Relaxed structures: Pm-3m RbAu(100) on Pm-3m BaSnO3(100)

2 cells of RbAu(100) on 2 of BaSnO3(100), with [01-1] along [011]; the film is strained by +1.9% and +1.9% in the plane and −1.8% along its normal. The learned potential PET-MAD placed the film on the substrate, for up to three pairs of terminations. DFT then relaxed up to 6 Å on each side of the interface, with the rest of the substrate held and the rest of the film rigid, and the same atoms of each slab alone.

The interface (12 Au, 10 Ba, 30 O, 12 Rb and 10 Sn atoms), relaxed in r2SCAN+rVV10:
74
Lattice="4.1233 4.1233 0 -4.1233 4.1233 0 0 0 56" pbc="T T F"
O 2.059 2.06 6.607
O 2.059 6.183 6.607
Ba -4.122 4.122 6.732
Ba 0.001 4.122 6.732
Sn -2.063 6.183 8.646
Sn 2.061 6.183 8.646
O 0 2.06 8.668
O -2.061 4.122 8.668
O 2.062 4.122 8.668
O 0 6.183 8.668
O -2.063 2.062 10.717
O 2.061 2.062 10.717
Ba -0.003 4.12 10.746
Ba 4.121 4.12 10.746
Sn -2.062 2.062 12.78
O 0 2.062 12.78
Sn 2.062 2.062 12.78
O -2.062 4.123 12.78
O 2.062 4.123 12.78
O 0 6.185 12.78
Ba 0 0 14.842
O -2.062 2.062 14.842
O 2.062 2.062 14.842
Ba 0 4.123 14.842
Sn -2.062 2.062 16.904
O 0 2.062 16.904
Sn 2.062 2.062 16.904
O -2.062 4.123 16.904
O 2.062 4.123 16.904
O 0 6.185 16.904
Ba 0 0 18.965
O -2.062 2.062 18.965
O 2.062 2.062 18.965
Ba 0 4.123 18.965
Sn -2.062 2.062 21.023
O 0 2.062 21.021
Sn 2.062 2.062 21.023
O -2.062 4.124 21.02
O 2.062 4.124 21.02
O 0 6.186 21.02
Ba 0 0.001 23.054
O -2.063 2.064 23.085
O 2.063 2.063 23.085
Ba 0 4.125 23.125
O 0 2.039 25.079
Sn -2.062 2.063 25.13
Sn 2.061 2.063 25.13
O -2.085 4.125 25.082
O 2.085 4.125 25.081
O -0.001 6.208 25.084
Rb 0.001 8.245 26.881
Au -2.046 2.077 28.02
Au 2.032 2.091 28.02
Rb -0.014 4.165 29.666
Rb -0.01 0.028 30.104
Au -2.073 2.094 31.801
Au 2.05 2.094 31.801
Rb -0.012 0.033 33.787
Rb -0.012 4.156 33.787
Au -2.073 2.094 35.773
Au 2.05 2.094 35.773
Rb -0.012 0.033 37.76
Rb -0.012 4.156 37.76
Au -2.073 2.094 39.746
Au 2.05 2.094 39.746
Rb -0.012 0.033 41.732
Rb -0.012 4.156 41.732
Au -2.073 2.094 43.718
Au 2.05 2.094 43.718
Rb -0.008 4.153 45.583
Rb -0.017 0.031 45.76
Au -2.077 2.113 47.582
Au 2.053 2.082 47.576
Rb 0.008 4.148 49.333

The strained slab of Pm-3m RbAu(100) alone (12 Au and 12 Rb atoms), relaxed in r2SCAN+rVV10:
24
Lattice="4.1233 4.1233 0 -4.1233 4.1233 0 0 0 38.4" pbc="T T F"
Rb -0.004 0.02 7.717
Au -2.063 2.092 9.385
Au 2.023 2.117 9.383
Rb -0.027 4.176 11.166
Rb -0.019 0.042 11.402
Au -2.084 2.109 13.238
Au 2.039 2.109 13.238
Rb -0.023 0.047 15.224
Rb -0.023 4.171 15.224
Au -2.084 2.109 17.21
Au 2.039 2.109 17.21
Rb -0.023 0.047 19.196
Rb -0.023 4.171 19.196
Au -2.084 2.109 21.183
Au 2.039 2.109 21.183
Rb -0.023 0.047 23.169
Rb -0.023 4.171 23.169
Au -2.084 2.109 25.155
Au 2.039 2.109 25.155
Rb -0.019 4.168 27.02
Rb -0.028 0.045 27.197
Au -2.088 2.127 29.019
Au 2.042 2.097 29.013
Rb -0.003 4.163 30.77

The interface (12 Au, 10 Ba, 30 O, 12 Rb and 10 Sn atoms), relaxed in r2SCAN+rVV10:
74
Lattice="4.1233 4.1233 0 -4.1233 4.1233 0 0 0 57.6" pbc="T T F"
O -0.001 2.059 6.773
Sn 2.06 2.06 6.792
O -2.059 4.122 6.773
O 2.064 4.122 6.773
O -0.001 6.182 6.773
Sn 2.06 6.184 6.792
Ba -0.002 4.12 8.764
O -2.062 6.184 8.818
O 2.062 6.184 8.818
Ba -0.002 8.243 8.764
O 0.001 2.061 10.874
O -2.059 4.122 10.875
O 2.064 4.122 10.875
Sn -2.061 6.183 10.88
O 0.001 6.184 10.874
Sn 2.062 6.183 10.88
Ba 0 0 12.935
O -2.062 2.062 12.935
O 2.062 2.062 12.935
Ba 0 4.123 12.935
Sn -2.062 2.062 14.996
O 0 2.062 14.996
Sn 2.062 2.062 14.996
O -2.062 4.123 14.996
O 2.062 4.123 14.996
O 0 6.185 14.996
Ba 0 0 17.058
O -2.062 2.062 17.058
O 2.062 2.062 17.058
Ba 0 4.123 17.058
Sn -2.062 2.062 19.119
O 0 2.062 19.119
Sn 2.062 2.062 19.119
O -2.062 4.123 19.119
O 2.062 4.123 19.119
O 0 6.185 19.119
Ba 0 0 21.162
O -2.062 2.062 21.186
O 2.062 2.062 21.176
Ba 0 4.124 21.162
O 0.005 2.063 23.237
Sn 2.061 2.062 23.248
O -2.062 4.129 23.237
O 2.062 4.119 23.238
O -0.005 6.185 23.238
Sn -2.062 2.063 23.261
Ba 0.001 4.123 25.188
Ba 4.12 4.125 25.188
O -2.061 2.063 25.282
O 2.061 2.062 25.298
Rb -2.063 6.166 27.923
Au 0.031 4.142 29.389
Au 4.067 4.161 29.385
Rb -2.08 2.116 31.141
Rb 2.049 2.088 31.428
Au -0.015 0.036 33.238
Au -0.015 4.159 33.238
Rb -2.077 2.098 35.224
Rb 2.046 2.098 35.224
Au -0.015 0.036 37.21
Au -0.015 4.159 37.21
Rb -2.077 2.098 39.196
Rb 2.046 2.098 39.196
Au -0.015 0.036 41.182
Au -0.015 4.159 41.182
Rb -2.077 2.098 43.169
Rb 2.046 2.098 43.169
Au -0.015 0.036 45.155
Au -0.015 4.159 45.155
Rb -2.074 2.095 47.02
Rb 2.041 2.096 47.197
Au -0.012 0.024 49.013
Au -0.019 4.177 49.019
Rb -2.058 2.09 50.77

The interface (12 Au, 10 Ba, 30 O, 12 Rb and 10 Sn atoms), relaxed in r2SCAN+rVV10:
74
Lattice="4.1233 4.1233 0 -4.1233 4.1233 0 0 0 57.6" pbc="T T F"
O -0.001 2.059 6.832
O -2.059 4.122 6.832
O 2.064 4.122 6.832
O -0.001 6.182 6.832
Sn 2.06 2.06 6.85
Sn 2.06 6.184 6.85
Ba -0.002 4.12 8.823
Ba -0.002 8.243 8.823
O -2.062 6.184 8.876
O 2.062 6.184 8.876
O 0.001 2.061 10.933
O -2.059 4.122 10.933
O 2.064 4.122 10.933
Sn -2.061 6.183 10.938
O 0.001 6.184 10.933
Sn 2.062 6.183 10.938
Ba 0 0 12.993
O -2.062 2.062 12.993
O 2.062 2.062 12.993
Ba 0 4.123 12.993
Sn -2.062 2.062 15.055
O 0 2.062 15.055
Sn 2.062 2.062 15.055
O -2.062 4.123 15.055
O 2.062 4.123 15.055
O 0 6.185 15.055
Ba 0 0 17.116
O -2.062 2.062 17.116
O 2.062 2.062 17.116
Ba 0 4.123 17.116
Sn -2.062 2.062 19.178
O 0 2.062 19.178
Sn 2.062 2.062 19.178
O -2.062 4.123 19.178
O 2.062 4.123 19.178
O 0 6.185 19.178
O -2.062 2.08 21.233
Ba -4.122 4.122 21.214
Ba -0.002 4.122 21.214
O -2.061 6.161 21.238
O 2.059 4.12 23.237
O -0.001 2.061 23.283
Sn 2.061 2.063 23.315
O -2.06 4.119 23.325
O 0 6.188 23.285
Sn 2.061 6.177 23.3
Ba 0.007 4.128 25.224
Ba 4.114 4.129 25.223
O 2.064 6.095 25.338
O 2.06 2.107 25.356
Au -2.088 2.982 27.82
Rb 0.032 1.048 29.572
Rb -0.104 5.18 29.569
Au 2.022 3.158 31.483
Au -2.096 3.055 31.556
Rb -0.037 1.036 33.517
Rb -0.037 5.16 33.517
Au -2.099 3.098 35.503
Au 2.024 3.098 35.503
Rb -0.037 1.036 37.489
Rb -0.037 5.16 37.489
Au -2.099 3.098 39.476
Au 2.024 3.098 39.476
Rb -0.037 1.036 41.462
Rb -0.037 5.16 41.462
Au -2.099 3.098 43.448
Au 2.024 3.098 43.448
Rb -0.037 1.036 45.434
Rb -0.037 5.16 45.434
Au 2.019 3.098 47.342
Au -2.108 3.099 47.415
Rb -0.031 1.042 49.394
Rb -0.038 5.155 49.383
Au 2.028 3.103 50.974

The strained slab of Pm-3m RbAu(100) alone (12 Au and 12 Rb atoms), relaxed in r2SCAN+rVV10:
24
Lattice="4.1233 4.1233 0 -4.1233 4.1233 0 0 0 36" pbc="T T F"
Au -2.105 3.044 6.504
Rb -0.042 0.981 8.089
Rb -0.042 5.106 8.088
Au -2.104 3.045 10.132
Au 2.02 3.045 10.064
Rb -0.041 0.982 12.039
Rb -0.041 5.105 12.039
Au -2.103 3.043 14.025
Au 2.02 3.043 14.025
Rb -0.041 0.982 16.011
Rb -0.041 5.105 16.011
Au -2.103 3.043 17.997
Au 2.02 3.043 17.997
Rb -0.041 0.982 19.983
Rb -0.041 5.105 19.983
Au -2.103 3.043 21.97
Au 2.02 3.043 21.97
Rb -0.041 0.982 23.956
Rb -0.041 5.105 23.956
Au -2.112 3.044 25.937
Au 2.015 3.044 25.864
Rb -0.035 0.988 27.915
Rb -0.042 5.101 27.905
Au 2.024 3.049 29.496
